Relaxed structures: RuAl(110) on AlF3(11−20) (rhombohedral trifluoride structure)

The metal film is strained to fit the substrate, and the learned potential PET-MAD placed it. DFT then relaxed the substrate's upper half and the film's two nearest planes, with the rest of the film rigid.

The substrate's slab alone (8 Al and 24 F atoms), relaxed in r2SCAN+rVV10:
32
Lattice="0.2838 4.9942 0 -6.9337 0 0 0 0 29.643" pbc="T T F"
F -3.936 0.873 5.5
F -6.182 4.122 5.501
F -1.734 0 6.392
Al -3.481 0.057 6.85
Al -6.637 4.937 6.851
F -5.201 0 7.477
F -0.208 1.531 7.646
F -2.976 3.464 7.646
F -3.035 1.031 8.248
F -0.15 3.963 8.249
F -5.059 2.497 8.707
Al -6.786 2.47 9.167
Al -3.332 2.525 9.167
F -1.592 2.497 9.636
F -6.526 0.996 10.129
F -3.591 3.998 10.129
F -3.709 1.528 10.637
F -6.409 3.466 10.637
F -1.734 0 11.107
Al -3.472 0.032 11.578
Al -6.646 4.962 11.578
F -5.201 0 12.027
F -0.293 1.462 12.497
F -2.891 3.532 12.498
F -3.118 0.965 13.104
F -0.065 4.029 13.104
F -5.059 2.497 13.266
Al -6.779 2.438 13.893
Al -3.339 2.555 13.894
F -1.592 2.497 14.355
F -6.322 1.612 15.238
F -3.796 3.377 15.241

The strained film alone (12 Al and 12 Ru atoms), relaxed in r2SCAN+rVV10:
24
Lattice="0.2838 4.9942 0 -6.9337 0 0 0 0 29.643" pbc="T T F"
Ru -5.822 0.315 17.089
Al -1.152 1.147 17.116
Ru -3.416 1.979 17.089
Al -5.68 2.812 17.116
Ru -1.01 3.644 17.089
Al -3.274 4.476 17.116
Ru -2.355 0.314 19.258
Al -4.619 1.147 19.264
Ru 0.051 1.979 19.258
Al -2.213 2.811 19.264
Ru -4.477 3.644 19.258
Al 0.192 4.476 19.264
Ru -5.823 0.315 21.402
Al -1.153 1.147 21.401
Ru -3.417 1.979 21.402
Al -5.681 2.812 21.401
Ru -1.011 3.644 21.402
Al -3.275 4.476 21.401
Ru -2.356 0.315 23.507
Al -4.62 1.147 23.507
Ru 0.05 1.979 23.507
Al -2.214 2.812 23.507
Ru -4.478 3.644 23.507
Al 0.192 4.476 23.507
